Relaxed structures: P42/mnm ZnF2(101) on R-3m LiRhO2(10-14)

2 cells of ZnF2(101) on 3 of LiRhO2(10-14), with [10-1] along [20-2-1]; the film is strained by +3.5% and −2.8% in the plane and −0.2% along its normal. The learned potential PET-MAD placed the film on the substrate, for up to three pairs of terminations. DFT then relaxed up to 6 Å on each side of the interface, with the rest of the substrate held and the rest of the film rigid, and the same atoms of each slab alone.

The interface (56 F, 27 Li, 54 O, 27 Rh and 28 Zn atoms), relaxed in r2SCAN+rVV10:
192
Lattice="0 5.8283 0 -9.1029 0 0 0 0 50.4" pbc="T T F"
Rh -6.073 1.934 7.323
Rh -3.039 1.934 7.323
Rh -0.005 1.934 7.323
O -7.59 0.586 7.368
O -4.555 0.586 7.368
O -1.521 0.586 7.368
O -7.59 3.357 7.384
O -4.556 3.357 7.384
O -1.521 3.357 7.384
Li -6.072 4.983 7.368
Li -3.038 4.983 7.368
Li -0.004 4.983 7.368
O -6.069 2.118 9.3
O -3.035 2.118 9.3
O 0 2.118 9.3
Li -7.598 0.556 9.366
Li -4.563 0.556 9.366
Li -1.529 0.556 9.366
Rh -7.587 3.495 9.424
Rh -4.552 3.495 9.424
Rh -1.518 3.495 9.424
O -6.069 4.878 9.487
O -3.034 4.878 9.487
O 0 4.878 9.487
O -7.584 3.695 11.511
O -4.55 3.695 11.511
O -1.516 3.695 11.511
Rh -6.068 5.09 11.525
Rh -3.034 5.09 11.525
Rh 0 5.09 11.525
O -7.584 0.66 11.559
O -4.55 0.66 11.559
O -1.516 0.66 11.559
Li -6.082 2.197 11.59
Li -3.048 2.197 11.59
Li -0.013 2.197 11.59
Rh -7.586 0.844 13.616
Rh -4.551 0.844 13.616
Rh -1.517 0.844 13.616
Li -7.586 3.758 13.616
Li -4.551 3.758 13.616
Li -1.517 3.758 13.616
O -6.069 5.278 13.568
O -3.034 5.278 13.568
O 0 5.278 13.568
O -6.069 2.237 13.663
O -3.034 2.237 13.663
O 0 2.237 13.663
O -7.586 1.03 15.668
O -4.551 1.03 15.668
O -1.517 1.03 15.668
Rh -6.069 2.424 15.716
Rh -3.034 2.424 15.716
Rh 0 2.424 15.716
Li -6.069 5.338 15.716
Li -3.034 5.338 15.716
Li 0 5.338 15.716
O -7.586 3.817 15.763
O -4.551 3.817 15.763
O -1.517 3.817 15.763
Li -7.586 1.089 17.816
Li -4.551 1.089 17.816
Li -1.517 1.089 17.816
O -6.069 2.61 17.768
O -3.034 2.61 17.768
O 0 2.61 17.768
Rh -7.586 4.003 17.816
Rh -4.551 4.003 17.816
Rh -1.517 4.003 17.816
O -6.069 5.397 17.863
O -3.034 5.397 17.863
O 0 5.397 17.863
O -4.554 1.146 19.937
Li -6.073 2.643 19.887
Li -3.049 2.649 19.876
Li -9.08 2.651 19.894
O -7.586 4.186 19.868
O -4.547 4.19 19.867
O -1.516 4.19 19.867
Rh -9.099 5.582 19.915
Rh -6.067 5.58 19.918
Rh -3.034 5.587 19.906
O -7.584 1.144 19.97
O -1.512 1.152 19.956
O -3.049 5.795 21.937
Rh -7.57 1.328 22.045
Rh -4.558 1.349 22.019
Rh -1.512 1.332 22.005
Li -7.581 4.235 22.045
Li -4.568 4.246 22.043
Li -1.474 4.192 21.992
O -9.09 5.775 21.957
O -6.055 5.765 21.97
O -9.073 2.716 22.107
O -3.039 2.724 22.132
O -6.09 2.756 22.144
Li -2.918 5.592 23.881
O -4.567 1.507 24.021
O -1.515 4.183 23.967
O -1.537 1.435 24.061
O -7.506 1.515 24.083
Rh -0.01 2.844 24.125
Rh -3.006 2.865 24.139
Li -0.18 5.635 24.09
Li -6.062 5.793 24.138
Rh -6.014 2.918 24.162
O -4.438 4.306 24.281
O -7.63 4.249 24.392
F -5.911 5.766 26.037
F -0.426 5.756 25.973
F -0.181 2.776 26.156
F -5.655 2.978 26.17
F -2.906 2.951 26.292
Zn -8.058 4.476 26.344
Zn -4.304 4.549 26.321
Zn -1.627 1.357 26.472
Zn -6.562 1.498 26.987
F -3.19 0.191 27.15
F -7.716 0.157 27.716
F -7.462 3.176 27.769
F -1.086 1.562 28.441
F -4.91 4.476 28.4
F -0.65 4.525 28.523
F -5.387 1.6 28.599
Zn -4.045 0.275 29.224
Zn -8.796 0.243 29.323
Zn -1.744 3.203 29.335
Zn -6.338 3.282 29.367
F -3.178 2.004 30.03
F -7.778 1.947 30.092
F -7.28 4.896 30.138
F -2.742 4.891 30.097
F -4.95 0.378 31.138
F -0.398 0.378 31.138
F -5.474 3.293 31.14
F -0.922 3.293 31.14
Zn -8.624 2.078 31.909
Zn -4.073 2.078 31.909
Zn -6.351 4.994 31.912
Zn -1.8 4.994 31.912
F -7.225 0.865 32.683
F -2.674 0.865 32.683
F -7.747 3.776 32.682
F -3.196 3.776 32.682
F -4.95 2.18 33.735
F -0.398 2.18 33.735
F -5.474 5.095 33.737
F -0.922 5.095 33.737
Zn -6.351 0.967 34.509
Zn -1.8 0.967 34.509
Zn -8.624 3.88 34.506
Zn -4.073 3.88 34.506
F -7.225 2.667 35.28
F -2.674 2.667 35.28
F -7.747 5.577 35.279
F -3.196 5.577 35.279
F -5.474 1.068 36.335
F -0.922 1.068 36.335
F -4.95 3.981 36.333
F -0.398 3.981 36.333
Zn -6.351 2.768 37.107
Zn -1.8 2.768 37.107
Zn -8.624 5.681 37.103
Zn -4.073 5.681 37.103
F -7.747 1.55 37.877
F -3.196 1.55 37.877
F -7.225 4.468 37.878
F -2.674 4.468 37.878
F -5.448 2.865 38.919
F -0.897 2.865 38.919
F -4.974 5.777 38.917
F -0.423 5.777 38.917
Zn -8.667 1.61 39.709
Zn -4.115 1.61 39.709
Zn -6.309 4.526 39.712
Zn -1.757 4.526 39.712
F -7.26 0.364 40.404
F -2.709 0.364 40.404
F -7.712 3.274 40.406
F -3.16 3.274 40.406
F -5.004 1.73 41.559
F -0.452 1.73 41.559
F -5.418 4.646 41.56
F -0.867 4.646 41.56
Zn -6.515 0.574 42.244
Zn -1.963 0.574 42.244
Zn -8.463 3.485 42.243
Zn -3.912 3.485 42.243
F -7.31 2.155 43.04
F -2.759 2.155 43.04
F -7.67 5.069 43.036
F -3.118 5.069 43.036

The strained slab of P42/mnm ZnF2(101) alone (56 F and 28 Zn atoms), relaxed in r2SCAN+rVV10:
84
Lattice="0 5.8283 0 -9.1029 0 0 0 0 30.24" pbc="T T F"
F -5.025 2.715 6.588
F -0.472 2.715 6.588
F -5.381 5.628 6.591
F -0.834 5.629 6.589
Zn -6.178 1.381 7.383
Zn -1.627 1.381 7.385
Zn -8.777 4.294 7.382
Zn -4.226 4.295 7.384
F -7.684 0.211 8.068
F -3.132 0.212 8.069
F -7.272 3.126 8.068
F -2.722 3.126 8.07
F -5.427 1.585 9.223
F -0.876 1.585 9.224
F -4.98 4.498 9.223
F -0.426 4.496 9.222
Zn -8.576 0.334 9.918
Zn -4.025 0.333 9.919
Zn -6.384 3.248 9.92
Zn -1.832 3.248 9.919
F -7.715 1.994 10.71
F -3.165 1.992 10.708
F -7.243 4.91 10.71
F -2.692 4.907 10.711
F -4.944 0.391 11.75
F -0.392 0.391 11.75
F -5.468 3.306 11.752
F -0.917 3.306 11.752
Zn -8.618 2.091 12.521
Zn -4.067 2.091 12.521
Zn -6.345 5.006 12.524
Zn -1.794 5.006 12.524
F -7.219 0.877 13.296
F -2.668 0.877 13.296
F -7.741 3.788 13.295
F -3.19 3.788 13.295
F -4.944 2.192 14.348
F -0.392 2.192 14.348
F -5.468 5.107 14.35
F -0.917 5.107 14.35
Zn -6.345 0.979 15.122
Zn -1.794 0.979 15.122
Zn -8.618 3.892 15.119
Zn -4.067 3.892 15.119
F -7.219 2.679 15.893
F -2.668 2.679 15.893
F -7.741 5.59 15.892
F -3.19 5.59 15.892
F -5.468 1.08 16.947
F -0.917 1.08 16.947
F -4.944 3.993 16.945
F -0.392 3.993 16.945
Zn -6.345 2.78 17.719
Zn -1.794 2.78 17.719
Zn -8.618 5.693 17.716
Zn -4.067 5.693 17.716
F -7.741 1.563 18.489
F -3.19 1.563 18.489
F -7.219 4.48 18.49
F -2.668 4.48 18.49
F -5.442 2.877 19.531
F -0.891 2.877 19.531
F -4.968 5.79 19.529
F -0.417 5.79 19.529
Zn -8.661 1.622 20.321
Zn -4.109 1.622 20.321
Zn -6.303 4.538 20.324
Zn -1.751 4.538 20.324
F -7.254 0.377 21.016
F -2.703 0.377 21.016
F -7.706 3.287 21.018
F -3.155 3.287 21.018
F -4.998 1.742 22.171
F -0.446 1.742 22.171
F -5.412 4.659 22.172
F -0.861 4.659 22.172
Zn -6.509 0.586 22.856
Zn -1.957 0.586 22.856
Zn -8.457 3.497 22.855
Zn -3.906 3.497 22.855
F -7.664 5.081 23.648
F -3.112 5.081 23.648
F -7.304 2.167 23.652
F -2.753 2.167 23.652
